Relaxed point defects in Hf3In4O12 (P-1)

Each is one defect in a periodic cell, named by the atoms that it adds and removes. Nearby atoms may have rearranged, and its site needn't be the most stable one. Unless it was free, the lattice is the bulk crystal's, which may come from another functional.

In in place of one Hf atom (Hf14In21O60, charge -1), loosely relaxed in r2SCAN:
95
Lattice="-7.2423 -1.2727 6.1567 -6.1316 7.2568 -6.1508 2.9411 -10.9992 -6.1347" pbc="T T T"
O -2.887 -4.511 -10.389
O -0.959 -5.565 -8.648
In -2.04 -3.674 -8.604
O -3.03 -1.848 -8.601
O -4.486 -4.226 -8.067
O -5.448 1.924 -8.054
In -5.158 -2.164 -8.047
O 0.123 -8.2 -7.15
O -7.095 -2.096 -7.202
Hf -1.336 -6.667 -6.97
O -3.376 -6.74 -6.775
O -4.356 -0.601 -6.799
O -8.419 -4.5 -6.471
O -2.232 -4.339 -6.445
Hf -4.236 -4.955 -6.14
Hf -5.177 1.157 -6.14
O -6.095 -5.765 -5.88
O 0.025 -5.544 -5.85
O -7.147 0.582 -5.878
O -4.98 -3.155 -5.559
O 2.134 -9.237 -5.459
O -5.99 2.932 -5.498
Hf 0.074 -9.296 -5.288
In -7.153 -3.175 -5.279
Hf -0.906 -3.171 -5.317
Hf -8.039 2.825 -5.321
O -1.392 -7.782 -5.111
O -2.364 -1.655 -5.107
O -8.64 -1.545 -5.091
In -3.296 -7.764 -4.172
O -3.918 -5.696 -4.231
In -4.268 -1.682 -4.168
O -4.88 0.4 -4.247
In -5.194 4.428 -4.166
In -10.477 -1.729 -4.108
O -5.433 -8.057 -3.664
In -6.392 -6.222 -3.694
In -0.182 -6.187 -3.679
In -7.394 -0.153 -3.694
O -7.32 4.119 -3.658
In -8.302 5.945 -3.703
O -0.291 -10.43 -3.632
O 0.787 -8.025 -3.614
O -7.46 -4.39 -3.573
O -1.259 -4.301 -3.644
O -6.343 -1.922 -3.579
O -8.437 1.725 -3.646
O -3.131 -9.142 -2.495
O -1.999 -6.73 -2.506
O -4.06 -3.046 -2.47
O -9.19 -0.69 -2.456
O -2.962 -0.646 -2.491
O -11.235 3.012 -2.499
O -5.016 3.043 -2.49
O -10.103 5.388 -2.535
In -2.083 -10.951 -2.415
In -3.082 -4.868 -2.449
In -10.254 1.186 -2.437
In -4.041 1.219 -2.449
In -5.247 -9.443 -1.99
In -6.198 -3.352 -1.972
In 0.018 -3.282 -1.991
In -7.144 2.754 -1.965
O -5.515 -5.406 -1.887
O -6.496 0.69 -1.9
O -8.074 -3.316 -0.976
O -1.869 -3.311 -1.018
O -9.049 2.71 -1.048
Hf -2.413 -7.831 -0.826
Hf -9.545 -1.815 -0.799
Hf -3.332 -1.779 -0.822
Hf -10.512 4.302 -0.839
O -4.475 -7.917 -0.687
O -12.584 4.199 -0.655
O -5.385 -1.845 -0.607
O -3.286 -5.574 -0.276
O -10.451 0.496 -0.26
O -4.238 0.559 -0.268
Hf -5.267 -6.169 0.015
Hf -6.207 -0.057 0.014
Hf -13.36 5.979 0
O -8.173 -0.68 0.311
O -1.957 -0.645 0.286
O -7.035 1.72 0.642
O -6.095 -4.394 0.658
Hf -9.099 1.658 0.824
O -3.386 -2.907 1.01
O -10.581 3.143 0.991
O -4.989 -6.919 1.928
O -5.92 -0.79 1.934
In -5.278 -2.862 1.972
O -7.403 -3.16 2.495
In -8.395 -1.343 2.475
O -9.472 0.53 2.506
O -7.563 -0.504 4.268
